Relaxed structures: Pm-3m LaCd(100) on Fm-3m Au(100)

5 cells of LaCd(100) on 9 of Au(100), with [02-1] along [011]; the film is strained by −0.1% and −0.1% in the plane and +0.3% along its normal. The learned potential PET-MAD placed the film on the substrate, for up to three pairs of terminations. DFT then relaxed up to 6 Å on each side of the interface, with the rest of the substrate held and the rest of the film rigid, and the same atoms of each slab alone.

The interface (54 Au, 15 Cd and 15 La atoms), relaxed in r2SCAN+rVV10:
84
Lattice="8.722 0 0 0 8.722 0 0 0 35.84" pbc="T T F"
Au 1.456 1.448 6.714
Au 4.364 1.448 6.714
Au 7.271 1.448 6.714
Au 1.456 4.355 6.714
Au 4.364 4.355 6.714
Au 7.271 4.355 6.714
Au 1.456 7.262 6.714
Au 4.364 7.262 6.714
Au 7.271 7.262 6.714
Au 0.001 2.9 8.751
Au 2.908 2.9 8.751
Au 5.816 2.9 8.751
Au 0.001 5.807 8.751
Au 2.908 5.807 8.751
Au 5.816 5.807 8.751
Au 0.001 8.715 8.751
Au 2.908 8.715 8.751
Au 5.816 8.715 8.751
Au 1.46 1.457 10.819
Au 4.368 1.457 10.819
Au 7.275 1.457 10.819
Au 1.46 4.364 10.819
Au 4.368 4.364 10.819
Au 7.275 4.364 10.819
Au 1.46 7.271 10.819
Au 4.368 7.271 10.819
Au 7.275 7.271 10.819
Au 5.831 0.032 12.835
Au 5.823 5.795 12.838
Au 0.004 -0.001 12.894
Au 2.913 0.02 12.858
Au -0.001 2.907 12.856
Au 2.875 2.921 12.867
Au 5.789 2.9 12.859
Au 0.051 5.802 12.862
Au 2.919 5.836 12.871
Au 4.348 4.36 14.818
Au 7.284 7.168 14.831
Au 1.403 1.52 14.895
Au 7.106 1.466 14.931
Au 7.346 4.292 14.904
Au 1.538 7.286 14.926
Au 4.505 7.4 14.889
Au 4.239 1.421 15
Au 1.409 4.441 15.032
Au 8.645 8.696 16.62
Au 3.175 5.95 16.801
Au 5.531 2.98 16.913
Au 5.991 5.725 16.855
Au 2.68 2.938 17.093
Au 8.597 3.055 17.213
Au 2.944 0.022 17.302
Au 6.64 1.007 18.362
Au 7.888 6.893 18.492
La 1.542 5.208 18.997
La 4.934 7.372 19.126
La 0.767 0.788 19.297
La 6.888 4.074 19.511
La 3.941 2.151 19.643
Cd 6.59 1.031 21.264
Cd 8.073 6.834 21.302
Cd 4.215 5.008 21.432
Cd 1.05 3.114 21.609
Cd 2.744 8.039 21.568
La 7.039 3.937 23.243
La 3.758 2.081 23.262
La 1.775 5.658 23.437
La 5.471 7.424 23.367
La 0.18 0.461 23.464
Cd 6.256 1.297 25.329
Cd 1.023 3.042 25.329
Cd 4.511 4.786 25.329
Cd 8 6.53 25.329
Cd 2.767 8.275 25.329
La 0.146 0.413 27.293
La 3.635 2.158 27.293
La 7.124 3.902 27.293
La 1.891 5.647 27.293
La 5.38 7.391 27.293
Cd 6.254 1.287 29.117
Cd 1.021 3.031 29.117
Cd 4.51 4.776 29.117
Cd 7.999 6.52 29.117
Cd 2.765 8.264 29.117

The strained slab of Pm-3m LaCd(100) alone (15 Cd and 15 La atoms), relaxed in r2SCAN+rVV10:
30
Lattice="8.722 0 0 0 8.722 0 0 0 23.04" pbc="T T F"
La 3.61 2.17 6.849
La 1.865 5.659 6.844
La 0.116 0.425 6.853
La 7.091 3.912 6.851
La 5.357 7.401 6.855
Cd 6.226 1.298 8.59
Cd 0.992 3.045 8.576
Cd 4.472 4.787 8.59
Cd 7.974 6.52 8.582
Cd 2.737 8.277 8.579
La 0.12 0.423 10.521
La 3.605 2.168 10.525
La 7.098 3.911 10.525
La 1.864 5.659 10.526
La 5.354 7.402 10.523
Cd 6.225 1.299 12.477
Cd 0.992 3.043 12.477
Cd 4.48 4.787 12.477
Cd 7.969 6.532 12.477
Cd 2.736 8.276 12.477
La 0.115 0.415 14.442
La 3.604 2.159 14.442
La 7.093 3.904 14.442
La 1.86 5.648 14.442
La 5.349 7.392 14.442
Cd 6.223 1.288 16.265
Cd 0.99 3.033 16.265
Cd 4.479 4.777 16.265
Cd 7.968 6.521 16.265
Cd 2.734 8.266 16.265

The interface (54 Au, 15 Cd and 15 La atoms), relaxed in r2SCAN+rVV10:
84
Lattice="8.722 0 0 0 8.722 0 0 0 34.56" pbc="T T F"
Au 1.456 1.448 6.597
Au 4.364 1.448 6.597
Au 7.271 1.448 6.597
Au 1.456 4.355 6.597
Au 4.364 4.355 6.597
Au 7.271 4.355 6.597
Au 1.456 7.262 6.597
Au 4.364 7.262 6.597
Au 7.271 7.262 6.597
Au 0.001 2.9 8.634
Au 2.908 2.9 8.634
Au 5.816 2.9 8.634
Au 0.001 5.807 8.634
Au 2.908 5.807 8.634
Au 5.816 5.807 8.634
Au 0.001 8.715 8.634
Au 2.908 8.715 8.634
Au 5.816 8.715 8.634
Au 1.46 1.457 10.702
Au 4.368 1.457 10.702
Au 7.275 1.457 10.702
Au 1.46 4.364 10.702
Au 4.368 4.364 10.702
Au 7.275 4.364 10.702
Au 1.46 7.271 10.702
Au 4.368 7.271 10.702
Au 7.275 7.271 10.702
Au 2.929 0.029 12.716
Au 5.832 0.007 12.741
Au 0.032 2.895 12.714
Au 5.788 2.924 12.729
Au 2.904 5.785 12.727
Au 5.814 5.843 12.741
Au 8.698 5.818 12.722
Au 0 8.71 12.724
Au 2.925 2.911 12.789
Au 7.279 1.45 14.677
Au 7.263 4.381 14.685
Au 1.421 7.271 14.666
Au 4.355 7.289 14.691
Au 1.511 1.371 14.812
Au 1.377 4.343 14.795
Au 4.434 1.483 14.872
Au 4.375 4.431 14.862
Au 7.251 7.287 15.004
Au 2.882 2.958 16.738
Au 8.632 2.454 16.842
Au 2.406 5.97 16.857
Au 6.197 0.449 17.037
Au 6.082 3.49 17.006
Au 8.35 5.472 17.028
Au 5.406 6.235 17.047
Au 0.391 8.379 17.021
Au 3.422 8.538 16.974
Cd 4.705 2.018 18.731
Cd 7.262 7.304 18.743
Cd 1.943 1.123 18.769
Cd 1.029 3.9 18.802
Cd 3.831 4.806 18.783
La 7.745 1.424 19.886
La 1.364 6.814 19.908
La 6.695 4.54 20.035
La 4.486 7.871 20.013
La 2.913 2.939 21.144
Cd 7.304 7.364 22.097
Cd 1.896 0.184 22.309
Cd 5.679 1.966 22.316
Cd 0.143 3.886 22.323
Cd 3.825 5.718 22.323
La 8.13 1.208 24.204
La 2.896 2.952 24.204
La 6.385 4.696 24.204
La 1.152 6.441 24.204
La 4.641 8.185 24.204
Cd 2.026 0.332 26.226
Cd 5.515 2.077 26.226
Cd 0.282 3.821 26.226
Cd 3.771 5.566 26.226
Cd 7.26 7.31 26.226
La 8.13 1.201 27.983
La 2.897 2.945 27.983
La 6.386 4.69 27.983
La 1.153 6.434 27.983
La 4.642 8.179 27.983

The strained slab of Pm-3m LaCd(100) alone (15 Cd and 15 La atoms), relaxed in r2SCAN+rVV10:
30
Lattice="8.722 0 0 0 8.722 0 0 0 23.04" pbc="T T F"
Cd 2.033 0.335 6.697
Cd 5.498 2.074 6.699
Cd 0.282 3.815 6.695
Cd 3.76 5.562 6.699
Cd 7.244 7.31 6.688
La 8.123 1.2 8.582
La 2.889 2.949 8.591
La 6.382 4.693 8.582
La 1.141 6.44 8.582
La 4.638 8.177 8.589
Cd 2.016 0.331 10.586
Cd 5.51 2.08 10.585
Cd 0.272 3.823 10.584
Cd 3.761 5.566 10.584
Cd 7.252 7.31 10.588
La 8.122 1.206 12.502
La 2.889 2.951 12.502
La 6.377 4.695 12.502
La 1.144 6.44 12.502
La 4.633 8.184 12.502
Cd 2.018 0.331 14.524
Cd 5.507 2.076 14.524
Cd 0.274 3.82 14.524
Cd 3.763 5.565 14.524
Cd 7.252 7.309 14.524
La 8.123 1.2 16.281
La 2.889 2.944 16.281
La 6.378 4.689 16.281
La 1.145 6.433 16.281
La 4.634 8.178 16.281
